Relaxed structures from a DFT study of an adatom of Hf on free-standing monolayer 1T-SnS2

They can include metastable forms and reference structures, such as a clean host or a free molecule. Learned potentials proposed many of the starting structures, and made any amorphous part.

A slab (HfS72Sn36, charge -1, net moment 1 μB), relaxed in r2SCAN+rVV10:
109
Lattice="21.931 0 0 -10.9655 18.9928 0 0 0 19" pbc="T T F"
S 20.1 1.207 7.328
S 1.907 1.149 8.076
S 9.141 1.056 8.149
S 16.369 1.15 8.084
S 0.141 4.27 8.06
S 18.134 4.271 8.066
S -1.828 7.416 8.088
S 1.838 7.406 8.127
S 5.49 7.386 8.147
S 16.438 7.406 8.137
S -3.662 10.562 8.117
S 0.007 10.563 8.112
S 3.665 10.56 8.133
S 14.614 10.558 8.142
S -5.482 13.714 8.127
S -1.827 13.721 8.116
S 1.828 13.717 8.125
S 7.381 16.727 8.116
S 10.898 16.725 8.114
S -7.3 16.869 8.12
S -3.65 16.883 8.127
S -0.002 16.884 8.13
S 3.648 16.871 8.124
S 5.477 1.046 8.161
S 12.805 1.047 8.169
S 3.653 4.213 8.183
S 7.313 4.217 8.157
S 10.969 4.217 8.163
S 14.626 4.213 8.194
S 9.141 7.386 8.162
S 12.791 7.385 8.157
S 7.317 10.556 8.162
S 10.965 10.555 8.165
S 5.485 13.73 8.17
S 9.14 13.746 8.246
S 12.796 13.726 8.171
Sn 18.371 0.034 9.046
Sn 21.843 0.029 9.051
Sn -1.827 3.188 9.132
Sn 5.484 3.159 9.628
Sn 9.14 3.161 9.621
Sn 12.795 3.158 9.637
Sn 3.659 6.336 9.612
Sn 7.311 6.328 9.622
Sn 10.968 6.328 9.628
Sn 14.62 6.336 9.625
Sn -3.648 6.352 9.586
Sn -0.005 6.353 9.58
Sn -5.484 9.505 9.598
Sn -1.826 9.505 9.566
Sn 1.831 9.505 9.588
Sn 5.484 9.5 9.61
Sn 9.139 9.499 9.632
Sn 12.795 9.499 9.618
Sn -7.31 12.668 9.611
Sn -3.654 12.667 9.584
Sn 0.001 12.667 9.58
Sn 3.658 12.669 9.606
Sn 7.309 12.663 9.647
Sn 10.969 12.662 9.648
Sn -5.483 15.828 9.59
Sn -1.826 15.828 9.588
Sn 1.831 15.828 9.591
Sn -9.125 15.851 9.645
Sn 5.473 15.853 9.649
Sn -7.329 18.963 9.628
Sn -3.657 18.988 9.609
Sn 0.005 18.987 9.614
Sn 3.678 18.961 9.639
Sn 1.832 3.167 9.708
Sn 16.447 3.166 9.717
Sn 9.139 15.836 9.839
S -1.824 5.222 10.909
S -0.006 8.459 11.045
S -1.825 11.609 11.042
S -9.161 17.956 10.975
S 5.507 17.953 10.985
Hf 20.105 0.936 11.129
S 3.691 2.099 11.101
S 7.32 2.106 11.084
S 10.956 2.106 11.089
S 14.588 2.099 11.111
S 1.839 5.333 11.08
S 5.492 5.283 11.087
S 9.137 5.273 11.088
S 12.785 5.283 11.097
S 16.441 5.333 11.09
S 7.306 8.436 11.084
S 10.969 8.437 11.089
S -3.643 8.459 11.05
S 3.655 8.453 11.067
S 14.623 8.454 11.078
S -5.472 11.608 11.062
S 1.82 11.606 11.056
S 5.468 11.588 11.085
S 9.139 11.58 11.112
S 12.81 11.589 11.09
S 7.25 14.714 11.147
S 11.031 14.715 11.146
S -7.28 14.763 11.077
S -3.648 14.77 11.052
S -0.005 14.768 11.052
S 3.627 14.76 11.077
S -5.463 17.924 11.071
S -1.828 17.93 11.067
S 1.808 17.922 11.077
S 0.153 2.317 11.422
S 18.129 2.319 11.429
S 9.143 17.585 11.672

A slab (HfS72Sn36, charge -1, net moment 1 μB), relaxed in r2SCAN+rVV10:
109
Lattice="21.931 0 0 -10.9655 18.9928 0 0 0 19" pbc="T T F"
S 20.108 1.065 7.431
S 1.933 1.163 8.136
S 16.346 1.164 8.137
S 0.149 4.26 8.134
S 18.13 4.259 8.135
S 7.356 16.735 8.139
S 10.924 16.736 8.141
S 5.49 1.051 8.197
S 9.139 1.057 8.181
S 12.789 1.052 8.197
S 7.31 4.221 8.197
S 10.97 4.221 8.199
S -1.827 7.407 8.152
S 1.83 7.395 8.192
S 5.484 7.385 8.196
S 9.14 7.387 8.2
S 12.796 7.385 8.2
S 16.449 7.396 8.196
S -3.659 10.558 8.163
S 0.005 10.557 8.161
S 3.659 10.552 8.178
S 7.315 10.555 8.199
S 10.966 10.555 8.202
S 14.62 10.552 8.184
S -5.481 13.712 8.166
S -1.828 13.718 8.155
S 1.826 13.712 8.161
S 5.479 13.715 8.197
S 12.801 13.715 8.202
S -7.294 16.873 8.157
S -3.649 16.884 8.164
S -0.006 16.884 8.163
S 3.639 16.873 8.153
S 3.642 4.212 8.253
S 14.639 4.212 8.257
S 9.141 13.738 8.262
Sn 18.283 0.001 9.163
Sn 21.927 0.002 9.166
Sn -1.825 3.169 9.169
Sn 7.314 -0.002 9.646
Sn -5.48 9.5 9.647
Sn -1.826 9.501 9.62
Sn 1.828 9.5 9.642
Sn -7.306 12.663 9.65
Sn -3.653 12.664 9.625
Sn 0 12.664 9.622
Sn 3.653 12.663 9.644
Sn -5.479 15.827 9.625
Sn -1.826 15.826 9.624
Sn 1.826 15.826 9.621
Sn 0 18.991 9.646
Sn 5.487 3.164 9.675
Sn 9.14 3.164 9.655
Sn 12.792 3.163 9.678
Sn -3.639 6.344 9.66
Sn -0.014 6.346 9.658
Sn 3.656 6.335 9.673
Sn 7.311 6.331 9.665
Sn 10.969 6.33 9.667
Sn 14.623 6.335 9.678
Sn 5.483 9.498 9.654
Sn 9.139 9.499 9.668
Sn 12.797 9.498 9.659
Sn 7.308 12.661 9.68
Sn 10.971 12.661 9.682
Sn -9.119 15.836 9.668
Sn 5.464 15.836 9.663
Sn -7.307 18.973 9.664
Sn 3.655 18.972 9.663
Sn 1.827 3.165 9.807
Sn 16.453 3.164 9.812
Sn 9.139 15.83 9.82
S -1.825 5.245 10.998
S -9.164 17.956 11.004
S 5.508 17.951 11.003
Hf 20.103 1.051 11.121
S 7.329 2.107 11.123
S 10.949 2.106 11.124
S 5.501 5.287 11.139
S 9.139 5.275 11.125
S 12.778 5.286 11.142
S 7.31 8.442 11.125
S 10.968 8.441 11.128
S -3.646 8.468 11.107
S -0.004 8.469 11.105
S 3.66 8.459 11.12
S 14.619 8.459 11.125
S -5.473 11.612 11.105
S -1.825 11.613 11.088
S 1.821 11.611 11.101
S 5.47 11.594 11.123
S 9.138 11.587 11.145
S 12.808 11.594 11.128
S -7.282 14.766 11.113
S -3.648 14.77 11.091
S -0.004 14.769 11.088
S 3.628 14.763 11.107
S -5.461 17.921 11.11
S -1.826 17.93 11.103
S 1.808 17.919 11.108
S 3.721 2.092 11.159
S 14.558 2.089 11.161
S 1.843 5.344 11.156
S 16.436 5.344 11.16
S 7.258 14.726 11.164
S 11.019 14.726 11.167
S 0.238 2.25 11.552
S 18.042 2.257 11.558
S 9.141 17.659 11.569

A slab (HfS72Sn36, charge -1, net moment 1 μB), relaxed in r2SCAN+rVV10:
109
Lattice="21.931 0 0 -10.9655 18.9928 0 0 0 19" pbc="T T F"
S 1.978 1.118 7.679
S 19.962 1.135 7.699
S 10.99 16.724 7.673
S 5.527 1.068 7.843
S 9.137 1.055 7.846
S 12.785 1.057 7.838
S 16.404 1.052 7.83
S 7.319 4.239 7.845
S 10.963 4.234 7.845
S 14.595 4.236 7.827
S 3.688 4.266 7.847
S 18.257 4.262 7.827
S 12.781 7.382 7.844
S 16.444 7.393 7.836
S 10.955 10.536 7.842
S -3.66 10.56 7.84
S 0.001 10.565 7.844
S 3.645 10.558 7.844
S 14.622 10.554 7.842
S -1.828 13.719 7.846
S 1.816 13.711 7.843
S 9.116 13.667 7.843
S 12.806 13.674 7.838
S -0.01 16.886 7.842
S -0.018 4.21 7.895
S -1.825 7.379 7.852
S 1.825 7.383 7.859
S 5.479 7.388 7.853
S 9.139 7.386 7.852
S 7.306 10.553 7.851
S -5.493 13.722 7.858
S 5.485 13.723 7.857
S -7.341 16.903 7.905
S -3.663 16.892 7.861
S 3.662 16.886 7.853
S 7.308 16.909 7.895
Sn -10.957 18.988 8.562
Sn 3.738 0.037 9.323
Sn 7.339 0.007 9.323
Sn 10.962 0.003 9.313
Sn 14.586 0.003 9.31
Sn 18.186 0.028 9.322
Sn 1.89 3.224 9.329
Sn 5.514 3.193 9.317
Sn 9.145 3.176 9.322
Sn 12.782 3.174 9.312
Sn 16.413 3.187 9.294
Sn 20.034 3.23 9.317
Sn 7.316 6.342 9.328
Sn 10.962 6.334 9.322
Sn 14.61 6.338 9.31
Sn -3.674 6.362 9.308
Sn -0.001 6.351 9.348
Sn 3.667 6.361 9.327
Sn -5.485 9.499 9.31
Sn -1.83 9.504 9.31
Sn 1.824 9.505 9.315
Sn 5.478 9.5 9.322
Sn 9.132 9.488 9.326
Sn 12.789 9.487 9.319
Sn 7.291 12.638 9.324
Sn 10.96 12.623 9.312
Sn 14.63 12.635 9.318
Sn -3.656 12.663 9.314
Sn -0.004 12.665 9.312
Sn 3.647 12.662 9.313
Sn 9.12 15.745 9.325
Sn 12.803 15.739 9.319
Sn -1.829 15.828 9.316
Sn 1.821 15.827 9.31
Sn 5.466 15.819 9.347
Sn -5.473 15.823 9.355
S 3.695 2.11 10.811
S 7.319 2.114 10.789
S 10.97 2.113 10.786
S 14.604 2.112 10.775
S 18.255 2.124 10.791
S -1.872 5.319 10.798
S 1.861 5.327 10.812
S 5.486 5.29 10.795
S 9.148 5.289 10.794
S 12.784 5.283 10.783
S 16.441 5.291 10.773
S -3.668 8.446 10.783
S 3.651 8.447 10.795
S 7.313 8.441 10.798
S 10.96 8.428 10.792
S 14.622 8.438 10.784
S -0.001 8.456 10.798
S -5.485 11.602 10.787
S -1.827 11.616 10.781
S 1.817 11.614 10.783
S 5.477 11.608 10.793
S 9.129 11.599 10.791
S 12.796 11.599 10.784
S -7.313 14.719 10.803
S 7.281 14.718 10.809
S 10.99 14.738 10.807
S -3.643 14.766 10.802
S -0.007 14.768 10.782
S 3.643 14.767 10.797
S -1.824 17.942 10.79
S 1.817 17.948 10.784
S -5.438 17.968 10.806
S 5.423 17.955 10.8
S -0.035 2.348 11.059
S -8.912 17.81 11.057
S 8.917 17.854 11.063
Hf 0.007 -0.002 11.327

A slab (HfS72Sn36, charge -1, net moment 3 μB), relaxed in r2SCAN+rVV10:
109
Lattice="21.931 0 0 -10.9655 18.9928 0 0 0 19" pbc="T T F"
S 1.971 1.137 7.679
S 19.958 1.135 7.688
S 10.965 16.715 7.688
S 5.523 1.066 7.817
S 9.159 1.062 7.837
S 12.783 1.063 7.848
S 16.412 1.067 7.839
S 3.687 4.246 7.813
S 7.336 4.233 7.823
S 10.972 4.214 7.841
S 14.604 4.231 7.84
S 18.245 4.246 7.83
S 1.817 7.387 7.844
S 5.502 7.397 7.829
S 9.138 7.39 7.836
S 12.802 7.39 7.843
S 16.435 7.394 7.842
S 0.002 10.549 7.847
S 7.313 10.538 7.839
S 10.97 10.53 7.835
S 14.623 10.534 7.842
S -3.65 10.555 7.847
S 3.654 10.558 7.845
S 9.132 13.679 7.833
S 12.802 13.678 7.829
S 0.001 4.194 7.888
S -1.817 7.385 7.85
S -5.476 13.726 7.853
S -1.829 13.72 7.85
S 1.836 13.723 7.855
S 5.481 13.731 7.862
S -7.331 16.894 7.892
S -3.658 16.873 7.85
S 0.007 16.878 7.853
S 3.665 16.875 7.866
S 7.334 16.897 7.907
Sn 0.001 0 8.56
Sn 3.751 0.03 9.301
Sn 7.351 0.001 9.307
Sn 10.968 0 9.321
Sn 14.585 0.002 9.327
Sn 18.185 0.03 9.321
Sn 1.903 3.232 9.298
Sn 5.528 3.191 9.283
Sn 9.153 3.172 9.311
Sn 12.783 3.173 9.323
Sn 16.408 3.19 9.306
Sn 20.034 3.231 9.307
Sn 7.325 6.339 9.306
Sn 10.968 6.331 9.318
Sn 14.611 6.339 9.32
Sn -3.672 6.363 9.315
Sn 0.003 6.357 9.338
Sn 3.678 6.364 9.3
Sn -5.48 9.497 9.318
Sn -1.825 9.504 9.316
Sn 1.83 9.504 9.313
Sn 5.485 9.497 9.311
Sn 9.14 9.483 9.315
Sn 12.796 9.482 9.318
Sn -7.29 12.629 9.315
Sn 7.295 12.629 9.32
Sn 10.968 12.613 9.301
Sn -3.646 12.659 9.318
Sn 0.002 12.662 9.323
Sn 3.651 12.659 9.323
Sn 9.12 15.732 9.316
Sn 12.816 15.732 9.311
Sn -5.458 15.815 9.343
Sn -1.819 15.824 9.32
Sn 1.824 15.824 9.328
Sn 5.463 15.815 9.359
S 3.674 2.122 10.77
S 7.317 2.122 10.771
S 10.965 2.116 10.79
S 14.615 2.123 10.791
S 18.266 2.122 10.788
S -1.849 5.308 10.795
S 1.86 5.308 10.786
S 5.497 5.277 10.767
S 9.133 5.274 10.783
S 12.798 5.275 10.793
S 16.439 5.279 10.785
S 7.314 8.437 10.782
S 10.967 8.445 10.789
S 14.62 8.441 10.791
S -3.653 8.455 10.792
S 0.004 8.452 10.795
S 3.659 8.452 10.783
S -5.469 11.599 10.793
S -1.832 11.603 10.792
S 1.836 11.6 10.793
S 5.475 11.595 10.794
S 9.146 11.594 10.784
S 12.791 11.595 10.783
S -7.293 14.733 10.798
S 7.301 14.731 10.807
S -3.644 14.767 10.8
S 0.001 14.779 10.797
S 3.646 14.765 10.811
S 10.969 14.754 10.786
S -5.439 17.948 10.792
S -1.816 17.935 10.792
S 1.815 17.933 10.802
S 5.444 17.947 10.811
S 0.008 2.354 11.029
S -8.923 17.819 11.033
S 8.932 17.817 11.043
Hf 0.005 0.002 11.321

A slab (HfS72Sn36, charge -1, net moment 1 μB), relaxed in HSE06:
109
Lattice="21.9573 0 0 -10.9787 19.0156 0 0 0 19" pbc="T T F"
S 11.328 16.775 7.505
S 19.921 0.988 7.744
S 12.855 13.637 7.848
S 1.968 1.137 7.877
S 0.103 4.22 7.946
S 7.334 4.238 7.949
S 10.958 4.231 7.945
S 14.587 4.238 7.912
S 18.222 4.259 7.867
S -1.81 7.384 7.889
S 1.839 7.388 7.937
S 12.793 7.389 7.911
S 16.463 7.386 7.882
S 10.971 10.55 7.932
S 14.662 10.534 7.874
S -3.635 10.555 7.877
S 0.015 10.564 7.908
S 3.667 10.572 7.943
S -5.449 13.723 7.889
S -1.808 13.734 7.917
S 1.833 13.731 7.947
S -3.638 16.903 7.948
S 5.518 1.059 7.953
S 9.143 1.06 7.957
S 12.769 1.054 7.954
S 16.39 1.07 7.96
S 3.695 4.236 7.955
S 5.499 7.402 7.952
S 9.141 7.403 7.951
S 7.316 10.577 7.975
S 9.147 13.684 7.984
S 5.484 13.752 7.983
S -7.253 16.922 7.973
S -0.011 16.905 7.955
S 3.617 16.895 7.994
S 7.14 17.026 8.021
Sn 10.928 18.875 8.601
Sn 20.049 3.186 9.332
Sn 18.29 6.34 9.332
Sn -5.479 9.494 9.325
Sn -1.82 9.494 9.334
Sn -7.29 12.638 9.324
Sn -3.642 12.659 9.336
Sn 12.832 15.73 9.265
Sn 3.724 0.003 9.414
Sn 10.966 0 9.414
Sn 14.588 0.004 9.424
Sn 1.882 3.209 9.415
Sn 5.523 3.187 9.4
Sn 9.149 3.179 9.41
Sn 12.782 3.178 9.398
Sn 16.41 3.189 9.358
Sn -0.004 6.333 9.382
Sn 10.972 6.35 9.394
Sn 14.629 6.344 9.356
Sn 3.675 6.361 9.398
Sn 7.326 6.355 9.41
Sn 1.838 9.509 9.374
Sn 5.497 9.524 9.407
Sn 9.15 9.523 9.413
Sn 12.817 9.497 9.354
Sn 0.011 12.668 9.371
Sn 3.67 12.685 9.405
Sn 7.329 12.706 9.443
Sn 10.988 12.661 9.384
Sn -5.449 15.819 9.393
Sn -1.818 15.837 9.391
Sn 1.819 15.846 9.417
Sn -3.639 19.013 9.411
Sn 18.178 0.027 9.479
Sn 5.476 15.856 9.483
Sn 9.178 15.873 9.507
S 14.581 2.147 10.849
S 18.168 2.143 10.849
S 12.797 5.304 10.833
S 16.446 5.303 10.801
S -1.862 5.356 10.818
S 10.988 8.446 10.837
S 14.651 8.442 10.797
S -3.661 8.452 10.78
S -0.002 8.452 10.812
S 3.664 8.456 10.847
S -5.467 11.598 10.783
S -1.827 11.603 10.799
S 1.825 11.612 10.835
S 12.852 11.57 10.792
S -7.274 14.74 10.77
S -3.631 14.759 10.83
S -0.011 14.773 10.846
S 3.68 2.109 10.856
S 7.324 2.122 10.86
S 10.953 2.124 10.86
S 1.864 5.312 10.854
S 5.5 5.292 10.858
S 9.149 5.291 10.856
S 7.324 8.449 10.863
S 5.48 11.606 10.865
S 9.173 11.606 10.875
S 7.223 14.729 10.944
S 11.263 14.654 10.885
S 3.617 14.778 10.884
S -5.447 17.967 10.865
S -1.834 17.952 10.863
S 1.778 17.971 10.88
S 5.37 17.993 10.93
S -8.919 17.78 11.034
S 0.08 2.349 11.124
Hf 0.004 0.004 11.393
S 8.794 18.218 11.495

A slab (HfS72Sn36, charge -1, net moment 1 μB), relaxed in HSE06:
109
Lattice="21.9573 0 0 -10.9787 19.0156 0 0 0 19" pbc="T T F"
S 20.132 1.056 7.427
S 5.496 1.053 8.222
S 9.149 1.06 8.204
S 12.801 1.053 8.22
S 1.938 1.167 8.161
S 16.361 1.167 8.161
S 7.317 4.226 8.229
S 10.982 4.226 8.229
S 0.151 4.262 8.159
S 18.147 4.262 8.159
S -1.829 7.416 8.169
S 1.833 7.402 8.218
S 5.49 7.392 8.229
S 9.149 7.395 8.234
S 12.808 7.391 8.229
S 16.466 7.402 8.218
S -3.666 10.569 8.178
S 0.007 10.569 8.178
S 3.665 10.562 8.205
S 7.323 10.566 8.232
S 10.976 10.566 8.232
S 14.634 10.562 8.205
S -5.489 13.726 8.181
S -1.83 13.733 8.168
S 1.829 13.725 8.18
S 5.485 13.727 8.222
S 12.814 13.728 8.224
S 7.363 16.751 8.163
S 10.936 16.752 8.163
S -7.3 16.891 8.175
S -3.653 16.905 8.181
S -0.007 16.905 8.179
S 3.641 16.891 8.172
S 3.642 4.214 8.287
S 14.658 4.213 8.288
S 9.149 13.755 8.293
Sn -0.002 0 9.163
Sn -1.829 3.172 9.169
Sn 7.319 19.013 9.169
Sn -5.488 9.511 9.65
Sn -1.83 9.512 9.62
Sn 1.829 9.511 9.65
Sn -3.657 12.677 9.622
Sn -0.002 12.677 9.622
Sn -5.485 15.843 9.625
Sn -1.83 15.843 9.623
Sn 1.825 15.843 9.623
Sn 5.491 3.166 9.69
Sn 9.149 3.166 9.669
Sn 12.808 3.166 9.69
Sn 3.659 6.34 9.689
Sn 7.318 6.337 9.684
Sn 10.981 6.336 9.684
Sn 14.64 6.34 9.689
Sn -3.643 6.354 9.665
Sn -0.016 6.355 9.665
Sn 5.488 9.508 9.671
Sn 9.149 9.509 9.686
Sn 12.811 9.508 9.67
Sn -7.315 12.676 9.653
Sn 3.656 12.675 9.652
Sn 7.317 12.676 9.694
Sn 10.982 12.676 9.694
Sn -9.127 15.852 9.673
Sn 5.467 15.851 9.67
Sn -7.314 18.992 9.671
Sn -3.657 19.012 9.652
Sn -0.002 19.012 9.651
Sn 3.654 18.993 9.668
Sn 1.822 3.164 9.831
Sn 16.478 3.163 9.833
Sn 9.149 15.856 9.837
S -1.829 5.26 10.987
S -9.168 17.971 10.992
S 5.507 17.969 10.991
Hf 20.127 1.055 11.12
S 7.336 2.104 11.119
S 10.962 2.104 11.118
S 5.505 5.29 11.141
S 9.149 5.279 11.127
S 12.794 5.29 11.14
S -3.652 8.482 11.095
S -0.007 8.482 11.095
S 3.661 8.469 11.118
S 7.317 8.451 11.128
S 10.982 8.451 11.128
S 14.638 8.469 11.118
S -5.478 11.625 11.091
S -1.829 11.627 11.072
S 1.82 11.625 11.091
S 5.473 11.609 11.121
S 9.149 11.601 11.144
S 12.825 11.608 11.121
S -7.287 14.779 11.1
S -3.652 14.785 11.074
S -0.007 14.785 11.073
S 3.628 14.779 11.098
S -5.465 17.937 11.099
S -1.829 17.947 11.091
S 1.806 17.937 11.097
S 3.725 2.088 11.157
S 14.573 2.087 11.156
S 1.841 5.351 11.154
S 16.458 5.352 11.154
S 7.263 14.745 11.159
S 11.034 14.745 11.16
S 0.239 2.256 11.565
S 18.054 2.251 11.57
S 9.156 17.679 11.573

A slab (HfS72Sn36, charge -2), relaxed in r2SCAN+rVV10:
109
Lattice="21.931 0 0 -10.9655 18.9928 0 0 0 19" pbc="T T F"
S 20.105 0.655 7.075
S 1.942 1.169 8.404
S 16.336 1.168 8.402
S 0.136 4.274 8.431
S 18.142 4.274 8.43
S -1.826 7.41 8.438
S 9.138 1.053 8.521
S 7.306 4.213 8.538
S 10.971 4.214 8.537
S 1.851 7.413 8.488
S 5.489 7.383 8.532
S 9.139 7.384 8.544
S 12.789 7.384 8.531
S 16.426 7.413 8.487
S -3.665 10.564 8.465
S 0.012 10.564 8.465
S 3.671 10.562 8.51
S 7.314 10.556 8.547
S 10.963 10.556 8.547
S 14.606 10.563 8.511
S -5.486 13.718 8.496
S -1.827 13.72 8.47
S 1.833 13.718 8.495
S 7.329 16.695 8.467
S 10.949 16.695 8.468
S -7.304 16.867 8.513
S -3.655 16.879 8.495
S 0.001 16.878 8.494
S 3.65 16.867 8.511
S 5.454 1.033 8.554
S 12.823 1.033 8.552
S 3.634 4.206 8.578
S 14.644 4.206 8.576
S 5.48 13.738 8.568
S 9.139 13.734 8.61
S 12.797 13.738 8.569
Sn 18.548 0.154 8.968
Sn 21.661 0.155 8.969
Sn -1.826 3.261 9.628
Sn -3.665 6.354 9.924
Sn 0.011 6.354 9.925
Sn -1.827 9.505 9.909
Sn -3.657 12.67 9.936
Sn 0.003 12.67 9.936
Sn -1.827 15.831 9.947
Sn 5.466 3.147 10.006
Sn 12.812 3.147 10.004
Sn 9.139 3.154 9.994
Sn 3.654 6.32 9.993
Sn 7.308 6.322 10.004
Sn 10.97 6.322 10.003
Sn 14.624 6.32 9.992
Sn -5.49 9.507 9.951
Sn 1.836 9.507 9.951
Sn 5.485 9.5 9.994
Sn 9.139 9.503 10.013
Sn 12.793 9.5 9.994
Sn -7.318 12.678 9.988
Sn 3.665 12.678 9.987
Sn 7.309 12.68 10.028
Sn 10.969 12.68 10.028
Sn -5.493 15.833 9.972
Sn 1.839 15.832 9.97
Sn -7.372 18.944 10.042
Sn 3.719 18.944 10.04
Sn -3.667 18.983 9.982
Sn 0.014 18.983 9.981
Sn 1.783 3.126 10.112
Sn 16.495 3.126 10.109
Sn -9.142 15.893 10.074
Sn 5.488 15.893 10.072
Sn 9.139 15.88 10.149
Hf 20.105 0.943 11.307
S -1.827 5.254 11.285
S 16.456 5.338 11.45
S 3.65 8.449 11.44
S 14.628 8.448 11.44
S -3.641 8.457 11.393
S -0.013 8.458 11.394
S -5.465 11.599 11.42
S -1.827 11.604 11.39
S 1.811 11.599 11.419
S -3.642 14.762 11.413
S -0.012 14.762 11.413
S -9.114 17.938 11.435
S -1.826 17.928 11.43
S 5.46 17.937 11.433
S 3.685 2.098 11.487
S 7.321 2.106 11.457
S 10.958 2.105 11.456
S 14.593 2.098 11.484
S 1.821 5.338 11.452
S 5.491 5.279 11.47
S 9.139 5.269 11.463
S 12.787 5.278 11.469
S 7.307 8.431 11.466
S 10.97 8.431 11.466
S 5.468 11.583 11.469
S 9.139 11.579 11.49
S 12.809 11.583 11.469
S -7.268 14.745 11.465
S 3.614 14.745 11.464
S 7.278 14.723 11.519
S 10.999 14.723 11.52
S -5.445 17.921 11.454
S 1.792 17.92 11.452
S 0.168 2.247 11.838
S 18.11 2.248 11.835
S 9.137 17.62 11.925

A slab (HfS72Sn36, charge -2), relaxed in HSE06:
109
Lattice="21.9573 0 0 -10.9787 19.0156 0 0 0 19" pbc="T T F"
S 20.128 0.603 7.067
S 1.943 1.17 8.431
S 16.355 1.169 8.431
S 9.149 1.052 8.546
S 0.139 4.289 8.454
S 18.16 4.289 8.454
S -1.83 7.426 8.466
S 1.854 7.428 8.514
S 16.444 7.428 8.513
S -3.67 10.58 8.496
S 0.011 10.58 8.496
S 3.675 10.579 8.541
S 14.623 10.579 8.541
S -5.492 13.734 8.529
S -1.829 13.736 8.504
S 1.833 13.734 8.529
S 7.331 16.712 8.504
S 10.967 16.712 8.504
S -7.309 16.884 8.545
S -3.658 16.896 8.526
S 0 16.896 8.526
S 3.65 16.884 8.545
S 5.459 1.032 8.58
S 12.839 1.032 8.58
S 3.635 4.211 8.603
S 7.314 4.218 8.56
S 10.985 4.218 8.56
S 14.663 4.21 8.603
S 5.494 7.394 8.557
S 9.149 7.395 8.567
S 12.805 7.394 8.556
S 7.322 10.573 8.576
S 10.976 10.573 8.576
S 5.485 13.757 8.604
S 9.149 13.755 8.646
S 12.814 13.757 8.605
Sn 18.571 0.153 8.959
Sn 21.685 0.153 8.959
Sn -1.829 3.281 9.637
Sn -3.672 6.368 9.935
Sn 0.013 6.368 9.935
Sn -1.829 9.519 9.923
Sn 5.47 3.151 10.013
Sn 9.149 3.158 10
Sn 12.828 3.151 10.013
Sn 3.658 6.328 10.002
Sn 7.316 6.33 10.01
Sn 10.983 6.33 10.01
Sn 14.641 6.328 10.002
Sn -5.498 9.521 9.966
Sn 1.839 9.521 9.966
Sn 5.492 9.513 10.006
Sn 9.149 9.516 10.024
Sn 12.807 9.513 10.006
Sn -7.327 12.693 10.006
Sn -3.662 12.686 9.955
Sn 0.003 12.686 9.955
Sn 3.668 12.693 10.006
Sn 7.318 12.699 10.046
Sn 10.981 12.699 10.046
Sn -1.829 15.85 9.965
Sn -5.498 15.851 9.991
Sn 1.839 15.851 9.991
Sn -3.671 19.005 9.994
Sn 0.012 19.005 9.994
Sn 1.778 3.128 10.124
Sn 16.52 3.128 10.124
Sn -9.149 15.911 10.097
Sn 5.49 15.911 10.097
Sn -7.377 18.964 10.057
Sn 3.718 18.964 10.057
Sn 9.149 15.908 10.17
Hf 20.128 0.947 11.301
S -1.829 5.27 11.28
S 7.328 2.11 11.449
S 10.97 2.11 11.449
S 1.823 5.347 11.445
S 16.475 5.347 11.445
S -3.647 8.47 11.392
S -0.012 8.47 11.392
S 3.655 8.458 11.437
S 14.643 8.458 11.436
S -5.472 11.611 11.422
S -1.829 11.617 11.393
S 1.813 11.611 11.422
S -3.645 14.779 11.417
S -0.014 14.779 11.417
S -1.829 17.952 11.429
S 3.688 2.102 11.48
S 14.611 2.102 11.48
S 5.498 5.285 11.462
S 9.149 5.275 11.454
S 12.801 5.285 11.462
S 7.317 8.44 11.46
S 10.982 8.44 11.46
S 5.476 11.596 11.47
S 9.149 11.592 11.49
S 12.823 11.596 11.47
S 7.286 14.742 11.524
S 11.013 14.742 11.524
S -7.271 14.759 11.47
S 3.612 14.759 11.47
S -9.098 17.948 11.452
S -5.445 17.942 11.454
S 1.786 17.942 11.454
S 5.439 17.948 11.452
S 0.166 2.262 11.84
S 18.132 2.261 11.84
S 9.15 17.644 11.933
